Relaxed surfaces of SbDy15O24 (R3)

Miller indices refer to the conventional cell with roughly a = 15.0 Å, c = 9.2 Å. A slab's termination, or an adsorbate's site, needn't be the most stable one. Unless it was free, the lattice is the bulk crystal's, which may come from another functional.

A (40-41) slab (60 Dy, 96 O and 4 Sb atoms), relaxed in r2SCAN with the first 74 atoms held:
160
Lattice="15.0042 0 0 7.5021 13.0016 0 0 0 26.6621" pbc="T T F"
O 7.583 3.987 10.836
O 15.237 4.55 10.99
O 10.905 10.905 10.983
O 9.234 1.351 11.136
O 7.83 10.771 11.099
O 16.578 7.365 11.197
O 11.054 4.344 11.309
O 13.35 7.412 11.328
O 9.531 7.766 11.301
Dy 15.251 2.283 11.581
Dy 5.595 5.127 11.628
Dy 13.154 5.114 11.627
Dy 9.168 5.554 11.585
Dy 11.493 8.822 11.635
Dy 12.861 12.047 11.615
Dy 3.738 2.148 11.815
Dy 11.267 2.147 11.813
Dy 7.501 8.641 11.792
Sb 15.004 8.698 11.788
Dy 7.262 1.987 11.979
Dy 17.095 5.252 12.019
Dy 18.547 8.516 12.018
Dy 20.87 11.748 11.967
Dy 9.347 12.193 11.977
Dy 16.901 12.189 12.018
O 14.888 0.253 12.355
O 20.489 9.55 12.372
O 17.036 10.028 12.42
O 19.008 12.937 12.372
O 13.299 2.962 12.484
O 7.2 6.465 12.453
O 4.037 6.383 12.607
O 13.088 10.095 12.61
O 14.77 12.75 12.587
O 5.482 3.215 12.839
O 3.801 0.11 12.866
O 1.939 3.097 12.866
O 9.572 5.398 13.796
O 13.04 5.549 13.818
O 11.125 8.488 13.837
O 15.085 8.32 13.899
O 10.905 2.236 14.046
O 7.735 8.883 14.053
O 7.83 2.102 14.162
O 16.736 5.684 14.199
O 9.076 11.698 14.26
O 18.556 8.677 14.372
O 20.852 11.744 14.391
O 17.033 12.099 14.364
Dy 7.749 6.616 14.644
Dy 16.67 9.887 14.648
Dy 11.493 0.153 14.697
Dy 12.861 3.378 14.678
Dy 5.652 9.446 14.69
Dy 13.097 9.46 14.69
Sb 15.004 0.029 14.851
Dy 3.765 6.48 14.876
Dy 11.24 6.48 14.878
Dy 15.003 12.973 14.855
Dy 5.866 3.079 15.03
Dy 9.347 3.524 15.04
Dy 14.764 6.32 15.042
Dy 16.901 3.52 15.081
Dy 9.593 9.585 15.082
Dy 11.045 12.849 15.081
O 5.484 0.881 15.435
O 4.004 4.268 15.435
O 7.386 4.586 15.418
O 2.032 1.359 15.483
O 5.797 7.295 15.547
O 14.702 10.797 15.516
O 13.088 1.426 15.673
O 14.77 4.081 15.65
O 11.539 10.716 15.67
O 20.559 9.747 7.793
O 16.962 9.789 7.755
O 18.765 12.911 7.8
O 7.661 0.145 8.069
O 18.495 6.499 8.07
O 7.593 12.754 8.094
O 3.599 0.051 8.22
O 2.051 3.348 8.232
O 15.253 6.42 8.234
O 9.3 9.969 8.24
O 5.814 3.057 8.43
O 9.062 3.038 8.487
Dy 18.766 10.809 8.531
Dy 5.673 0.787 8.63
Dy 1.675 1.164 8.578
Dy 3.958 4.472 8.632
Dy 15.364 10.999 8.645
Dy 13.128 0.648 8.677
Sb 7.454 4.251 8.732
Dy 5.27 7.751 8.664
Dy 15.147 4.344 8.82
Dy 16.854 7.859 8.788
Dy 7.274 10.659 8.824
Dy 11.165 10.897 8.825
Dy 9.604 0.894 8.887
Dy 10.98 4.128 9.108
Dy 13.446 7.38 9.058
Dy 9.39 7.931 9.08
O 12.951 5.153 9.27
O 9.571 5.762 9.334
O 11.569 8.602 9.27
O 14.684 2.206 9.416
O 14.855 8.944 9.398
O 13.258 11.592 9.453
O 11.606 2.074 9.597
O 5.675 5.696 9.559
O 7.282 8.328 9.584
O 18.788 8.773 9.826
O 16.976 11.762 9.835
O 20.457 11.848 9.817
O 2.071 1.067 10.736
O 5.523 1.195 10.776
O 3.607 4.163 10.777
O 11.314 4.457 15.941
O 9.456 7.432 15.936
O 12.998 7.551 15.914
O 17.083 9.743 16.842
O 20.54 9.849 16.858
O 7.641 12.642 16.892
O 18.641 12.802 16.875
O 7.738 0.246 17.075
O 18.49 6.51 17.127
O 15.363 6.403 17.208
O 9.041 3.091 17.274
O 9.26 10.027 17.253
O 5.636 2.875 17.459
O 2.105 3.477 17.497
O 10.96 12.982 17.533
Dy 5.649 0.684 17.624
Dy 1.618 1.245 17.599
Dy 4.131 4.456 17.59
Dy 13.078 0.835 17.833
Dy 14.898 4.26 17.824
Dy 5.453 7.711 17.787
Dy 15.266 10.92 17.811
Dy 11.363 10.703 17.851
Dy 9.665 0.832 18.026
Dy 16.937 7.947 17.996
Dy 7.16 10.64 17.984
Dy 11.053 4.198 18.08
O 6.131 5.545 18.149
Dy 13.37 7.444 18.071
Dy 9.327 7.82 18.075
Dy 18.765 10.814 18.149
O 14.771 2.153 18.377
Sb 7.638 4.241 18.404
O 12.987 5.255 18.439
O 11.426 8.53 18.433
O 13.253 11.599 18.387
O 9.202 5.552 18.456
O 11.423 2.146 18.56
O 7.354 8.522 18.627
O 14.962 8.834 18.575
O 18.788 8.706 18.876
O 16.951 11.867 18.906
O 20.606 11.875 18.857

A (0001) slab (60 Dy, 96 O and 4 Sb atoms), relaxed in r2SCAN with the first 74 atoms held:
160
Lattice="15.0042 0 0 7.5021 12.994 0 0 0 26.6371" pbc="T T F"
O 11.506 6.294 11.041
O 18.805 6.817 11.041
O 14.702 12.877 11.041
O 4.037 0.001 11.169
O 12.985 3.496 11.169
O 5.484 9.497 11.169
O 5.797 3.077 11.289
O 9.441 3.482 11.289
O 7.268 6.435 11.289
Dy 7.749 1.999 11.628
Dy 5.359 5.284 11.628
Dy 9.399 5.711 11.628
Dy 16.849 5.674 11.61
Dy 11.493 8.559 11.61
Dy 16.67 11.755 11.61
Dy 3.765 2.173 11.833
Dy 11.24 2.174 11.833
Dy 7.501 8.647 11.833
Sb 15.004 8.663 11.778
Dy 14.764 2.275 12.039
Dy 13.368 5.516 12.026
Dy 18.547 8.819 12.026
Dy 20.656 11.648 12.039
Dy 13.097 11.653 12.026
Dy 9.593 12.064 12.039
O 13.04 0.865 12.358
O 1.732 1.269 12.358
O 7.735 10.86 12.358
O 9.572 0.794 12.494
O 3.403 4.308 12.494
O 9.531 7.893 12.494
O 15.332 4.372 12.659
O 11.125 10.524 12.659
O 18.556 11.091 12.659
O 16.578 7.661 12.838
O 13.35 7.8 12.838
O 15.085 10.527 12.838
O 7.386 2.052 13.799
O 9.534 5.37 13.799
O 5.586 5.571 13.799
O 4.004 1.962 14.105
O 11.303 2.486 14.105
O 7.2 8.546 14.105
O 12.986 5.166 14.234
O 19.041 8.664 14.234
O 12.985 12.159 14.234
O 14.77 2.104 14.353
O 20.801 11.74 14.353
O 9.441 12.145 14.353
Dy 12.861 0.953 14.692
Dy 9.347 1.343 14.675
Dy 1.896 1.38 14.692
Dy 3.991 4.228 14.675
Dy 9.168 7.424 14.675
Dy 7.749 10.662 14.692
Sb 7.502 4.331 14.842
Dy 15.003 4.316 14.898
Dy 11.24 10.837 14.898
Dy 18.769 10.835 14.898
Dy 5.866 1.185 15.091
Dy 11.045 4.488 15.091
Dy 5.595 7.322 15.091
Dy 13.154 7.317 15.104
Dy 17.095 7.733 15.104
Dy 14.764 10.938 15.104
O 15.237 6.529 15.423
O 13.04 9.528 15.423
O 16.736 9.931 15.423
O 17.033 3.561 15.559
O 9.572 9.456 15.559
O 18.408 12.97 15.559
O 7.83 0.041 15.724
O 3.623 6.193 15.724
O 11.054 6.76 15.724
O 14.815 4.312 7.939
O 18.866 10.674 7.939
O 11.332 11.002 7.939
O 1.598 0.859 8.018
O 13.461 0.954 8.018
O 7.447 11.181 8.018
O 13.279 7.456 8.245
O 16.912 7.772 8.245
O 14.822 10.76 8.245
O 5.511 0.815 8.304
O 11.543 4.365 8.304
O 5.453 7.814 8.304
Dy 16.577 3.097 8.607
Dy 15.203 6.352 8.568
Dy 12.904 9.646 8.568
Dy 16.906 9.99 8.568
Dy 9.398 10.084 8.607
Dy 19.038 12.807 8.607
Dy 3.515 0.036 8.907
Dy 13.216 3.026 8.907
Dy 11.399 6.457 8.857
Dy 18.717 6.643 8.857
Dy 5.776 9.932 8.907
Dy 14.897 12.888 8.857
Sb 0 0 8.954
Dy 5.613 2.878 9.081
Dy 9.705 3.422 9.081
Dy 7.188 6.694 9.081
O 7.8 2.215 9.226
O 5.52 5.132 9.226
O 9.186 5.648 9.226
O 17.127 5.147 9.432
O 10.898 8.582 9.432
O 16.987 12.259 9.432
O 11.148 1.857 9.582
O 3.536 2.412 9.582
O 7.823 8.726 9.582
O 15.175 2.441 9.932
O 9.531 11.626 9.932
O 20.307 11.921 9.932
O 14.888 6.397 10.725
O 17.024 9.694 10.725
O 13.101 9.896 10.725
O 9.076 3.329 15.908
O 5.847 3.469 15.908
O 7.583 6.196 15.908
O 2.187 1.096 16.804
O 12.961 1.346 16.804
O 7.358 10.552 16.804
O 14.659 4.259 17.171
O 18.991 10.565 17.171
O 11.363 11.164 17.171
O 5.526 0.792 17.3
O 11.556 4.39 17.3
O 5.425 7.813 17.3
O 13.336 7.358 17.48
O 16.968 7.871 17.48
O 14.708 10.76 17.48
Dy 15.312 6.289 17.637
Dy 12.794 9.583 17.637
Dy 16.906 10.117 17.637
Sb 0 0 17.796
Dy 16.712 3.085 17.821
Dy 9.32 9.972 17.821
Dy 18.981 12.93 17.821
Dy 7.607 0.079 17.881
Dy 3.767 6.366 17.881
Dy 11.132 6.549 17.881
Dy 3.47 0.218 18.122
Dy 13.081 2.896 18.122
Dy 5.65 3.017 18.126
Dy 9.566 3.385 18.126
Dy 7.29 6.592 18.126
Dy 5.956 9.88 18.122
O 7.694 2.227 18.495
O 5.584 5.217 18.495
O 17.038 5.196 18.453
O 9.228 5.55 18.495
O 10.985 8.634 18.453
O 16.989 12.157 18.453
O 15.043 1.823 18.727
O 11.112 1.986 18.733
O 3.667 2.378 18.733
O 7.728 8.63 18.733
O 9.061 12.049 18.727
O 20.908 12.116 18.727

A (11-20) slab (30 Dy, 48 O and 2 Sb atoms), relaxed in r2SCAN with the first 33 atoms held:
80
Lattice="9.1888 0 0 3.0665 8.6678 0 0 0 29.0977" pbc="T T F"
Dy 9.017 3.548 11.748
O 3.875 7.234 11.682
Dy 5.956 7.868 11.691
O 8.716 1.25 11.944
O 9.875 5.699 11.893
Dy 6.292 1.247 11.962
O 6.781 6.53 13.296
Dy 3.242 2.34 13.358
O 3.851 4.579 13.364
O 9.746 8.408 13.482
Dy 6.118 4.355 13.597
Sb 3.053 8.631 13.598
O 2.098 0.341 13.679
O 8.38 4.111 13.831
Dy 8.971 6.378 13.845
O 5.425 2.225 13.926
O 8.585 1.296 15.172
O 2.399 2.977 15.33
Dy 5.913 7.441 15.264
Dy 6.302 0.802 15.443
Dy 3.282 5.14 15.495
O 10.256 5.564 15.537
O 5.628 5.229 15.627
O 3.685 7.301 15.63
Dy 9.409 3.409 15.689
O 8.124 7.597 15.668
O 5.309 2.091 17.001
Dy 0.217 0.145 17.141
O 5.637 8.651 17.15
O 8.163 4.507 17.221
Dy 9.205 6.514 17.336
Dy 3.076 2.18 17.363
O 10.257 8.551 17.399
Dy 9.001 3.023 7.914
O 5.322 5.883 7.898
O 8.648 7.361 7.866
O 6.803 3.016 7.967
Dy 6.369 0.794 8.126
O 1.992 3.393 8.086
Dy 3.32 5.133 8.134
O 8.702 0.984 8.225
O 4.268 1.14 8.29
Dy 6.491 7.715 8.29
Dy 6.334 4.485 9.5
O 2.289 6.426 9.458
O 8.695 4.275 9.635
O 2.052 0.152 9.735
Dy 3.044 2.148 9.737
Dy 9.242 6.506 9.813
O 4.11 4.21 9.897
O 6.735 0.037 10.141
O 7.009 6.628 10.129
Dy 12.136 8.514 10.09
O 6.679 3.462 11.536
Dy 2.87 5.27 11.506
O 4.091 1.118 11.581
O 2.011 3.125 11.642
O 9.967 2.289 17.633
Dy 5.919 4.183 17.552
O 3.649 4.397 17.59
Dy 5.952 0.909 18.985
O 10.277 5.433 19.074
O 8.183 7.475 19.085
O 3.674 7.74 19.071
O 3.74 1.31 19.345
Dy 9.009 3.575 19.268
Dy 5.985 7.847 19.269
O 5.659 5.562 19.449
O 6.748 3.038 19.452
Dy 3.281 5.498 19.598
O 7.045 0.182 20.701
O 0.772 2.17 20.662
O 3.974 3.796 20.78
Dy 9.51 6.677 20.756
O 8.127 4.96 20.879
Sb 6.188 4.297 20.957
Dy 3.114 8.603 20.98
Dy 2.807 1.977 21.142
O 2.409 6.567 21.33
O 5.376 8.523 21.278

A (10-11) slab (30 Dy, 48 O and 2 Sb atoms), relaxed in r2SCAN with the first 33 atoms held:
80
Lattice="9.1888 0 0 -3.0611 8.6639 0 0 0 28.9874" pbc="T T F"
O 2.258 6.191 11.63
Dy 6.142 2.166 11.724
Dy -0.004 6.515 11.723
O -2.271 6.829 11.801
O 3.874 1.979 11.945
Dy 3.286 4.231 11.951
O 3.752 8.663 12.035
O 0.813 0.949 13.259
Dy 6.348 5.265 13.353
O -0.495 5.195 13.496
O 0.658 7.864 13.457
Dy -0.161 2.967 13.563
Dy 2.849 7.313 13.599
O 2.041 3.453 13.668
O 4.134 5.44 13.741
Dy 2.894 1.259 13.812
O 6.702 3.066 13.759
Dy -0.21 6.616 15.23
O 3.624 8.642 15.175
O 6.752 6.229 15.291
O 4.107 2.313 15.411
Sb 6.12 8.653 15.426
Dy 3.083 4.357 15.463
O 2.002 6.344 15.567
Dy 6.298 2.048 15.72
O -0.467 2.066 15.713
O 2.103 0.108 15.794
Dy 3.247 7.475 17.076
O 2.024 3.265 17.17
O -0.485 5.588 17.221
O 4.135 5.322 17.259
Dy 3.247 1.386 17.365
Dy 6.35 5.676 17.357
O 3.772 1.609 7.728
O 0.82 4.31 7.693
Dy 5.814 2.258 7.874
Sb 2.826 4.378 7.931
O 8.036 1.85 8.012
O -1.866 6.862 7.967
Dy 6.134 8.638 8.122
Dy 0.178 6.34 8.315
O 2.535 6.301 8.417
O 5.457 4.179 8.502
Dy 0.075 3.071 9.419
O 5.083 7.596 9.639
O 1.015 0.967 9.712
O 5.623 1.24 9.763
Dy 3.279 1.326 9.766
O 2.447 3.57 9.785
Dy 6.325 5.667 9.757
O -0.649 5.159 9.969
O 0.567 7.793 9.968
Dy 2.872 7.696 10.106
O -0.798 2.439 11.444
O 5.467 4.347 11.443
Dy 8.998 0.153 11.486
O 6.71 3.482 17.436
O 5.539 7.98 17.4
O 5.431 0.847 17.563
Dy -0.191 3.388 17.552
O 2.241 6.72 18.937
O -0.628 8.631 18.934
Dy 2.883 4.472 18.957
O 8.378 1.893 19.171
Dy 6.066 2.21 19.325
O 3.827 2.487 19.294
Dy 0.002 6.479 19.265
O 6.906 6.3 19.45
O 0.689 4.313 19.57
Dy -2.859 8.574 19.556
Dy 3.275 0.822 20.772
O 5.516 0.76 20.815
O 3.799 5.175 20.843
Dy -0.21 2.956 20.925
Dy 2.84 7.319 20.942
O 6.904 3.653 20.963
O 5.074 7.65 21.071
O 1.153 1.303 21.158
Dy 5.82 5.579 21.156
O 0.601 7.339 21.216
